Relaxed structures from a DFT study of the CsCl-type RuAl(110) / 4 atomic planes of bcc W(110) / CsCl-type RuAl(110) junction

They can include metastable forms and reference structures, such as a clean host or a free molecule. Learned potentials proposed many of the starting structures, and made any amorphous part.

The stack (20 Al, 20 Ru and 16 W atoms), relaxed in r2SCAN under constraints:
56
Lattice="5.2741 0 0 1.758 4.9725 0 0 0 42" pbc="T T F"
Ru 1.758 1.243 6.5
Al 4.395 1.243 6.5
Al 2.637 3.729 6.5
Ru 5.274 3.729 6.5
Ru 0 0 8.579
Al 2.637 0 8.579
Al 0.879 2.486 8.579
Ru 3.516 2.486 8.579
Ru 1.758 1.243 10.631
Ru 5.274 3.729 10.631
Al 4.395 1.243 10.658
Al 2.637 3.729 10.658
Ru 0 0 12.746
Al 2.637 0 12.699
Al 0.879 2.486 12.699
Ru 3.516 2.486 12.746
Al 4.395 1.243 14.774
Al 2.637 3.729 14.774
Ru 1.758 1.243 14.892
Ru 5.274 3.729 14.892
W 2.637 0 17.01
W 0.879 2.486 17.01
W 0 0 17.099
W 3.516 2.486 17.099
W 4.395 1.243 19.344
W 2.637 3.729 19.344
W 1.758 1.243 19.374
W 5.274 3.729 19.374
W 3.515 2.486 21.69
W 6.152 2.486 21.661
W 4.394 4.972 21.661
W 7.031 4.972 21.69
W 4.393 1.241 23.935
W 2.635 3.728 23.935
W 1.756 1.241 24.024
W 5.272 3.728 24.024
Ru 6.151 2.485 26.143
Ru 4.393 4.971 26.143
Al 3.514 2.485 26.26
Al 7.03 4.971 26.26
Al 1.756 1.242 28.336
Ru 4.393 1.242 28.289
Ru 2.635 3.728 28.289
Al 5.272 3.728 28.336
Al 3.514 2.485 30.377
Ru 6.151 2.485 30.404
Ru 4.393 4.971 30.404
Al 7.03 4.971 30.377
Al 1.756 1.242 32.456
Ru 4.393 1.242 32.456
Ru 2.635 3.728 32.456
Al 5.272 3.728 32.456
Al 3.514 2.485 34.535
Ru 6.151 2.485 34.535
Ru 4.393 4.971 34.535
Al 7.03 4.971 34.535

One of the parted halves (10 Al, 10 Ru and 16 W atoms), relaxed in r2SCAN with the first 8 atoms held:
36
Lattice="5.2741 0 0 1.758 4.9725 0 0 0 42" pbc="T T F"
Ru 1.758 1.243 6.5
Al 4.395 1.243 6.5
Al 2.637 3.729 6.5
Ru 5.274 3.729 6.5
Ru 0 0 8.579
Al 2.637 0 8.579
Al 0.879 2.486 8.579
Ru 3.516 2.486 8.579
Ru 1.756 1.242 10.633
Ru 5.272 3.729 10.633
Al 4.392 1.243 10.659
Al 2.635 3.728 10.659
Ru 3.509 2.482 12.749
Al 6.147 2.484 12.703
Al 4.388 4.969 12.702
Ru 7.025 4.97 12.748
Al 4.385 1.24 14.774
Al 2.627 3.725 14.773
Ru 1.748 1.239 14.901
Ru 5.265 3.726 14.9
W 6.142 2.482 17.014
W 4.385 4.969 17.014
W 3.505 2.482 17.104
W 7.021 4.969 17.103
W 4.384 1.238 19.345
W 2.626 3.725 19.345
W 1.747 1.238 19.372
W 5.263 3.724 19.372
W 3.505 2.481 21.69
W 6.142 2.481 21.671
W 4.384 4.968 21.671
W 7.02 4.967 21.69
W 4.383 1.239 23.917
W 2.626 3.724 23.917
W 1.746 1.238 23.951
W 5.263 3.726 23.951

One of the parted halves (10 Al and 10 Ru atoms), relaxed in r2SCAN with the first 8 atoms held:
20
Lattice="5.2741 0 0 1.758 4.9725 0 0 0 42" pbc="T T F"
Al 1.756 1.242 32.456
Ru 4.393 1.242 32.456
Ru 2.635 3.728 32.456
Al 5.272 3.728 32.456
Al 3.514 2.485 34.535
Ru 6.151 2.485 34.535
Ru 4.393 4.971 34.535
Al 7.03 4.971 34.535
Al 3.509 2.481 26.293
Ru 6.146 2.484 26.254
Ru 4.391 4.967 26.254
Al 7.029 4.97 26.293
Al 1.754 1.24 28.304
Ru 4.391 1.241 28.34
Ru 2.633 3.727 28.34
Al 5.27 3.727 28.304
Al 3.513 2.484 30.399
Ru 6.15 2.484 30.385
Ru 4.392 4.97 30.385
Al 7.029 4.97 30.399

One of the parted halves (10 Al and 10 Ru atoms, net moment 2.5 μB), relaxed in r2SCAN with the first 8 atoms held:
20
Lattice="5.2741 0 0 1.758 4.9725 0 0 0 42" pbc="T T F"
Al 1.756 1.242 32.456
Ru 4.393 1.242 32.456
Ru 2.635 3.728 32.456
Al 5.272 3.728 32.456
Al 3.514 2.485 34.535
Ru 6.151 2.485 34.535
Ru 4.393 4.971 34.535
Al 7.03 4.971 34.535
Ru 6.145 2.485 26.249
Ru 4.391 4.966 26.249
Al 3.509 2.481 26.281
Al 7.028 4.97 26.282
Al 1.752 1.239 28.311
Ru 4.389 1.238 28.327
Ru 2.632 3.726 28.326
Al 5.268 3.725 28.312
Al 3.513 2.484 30.392
Ru 6.149 2.483 30.386
Ru 4.392 4.97 30.386
Al 7.028 4.97 30.392
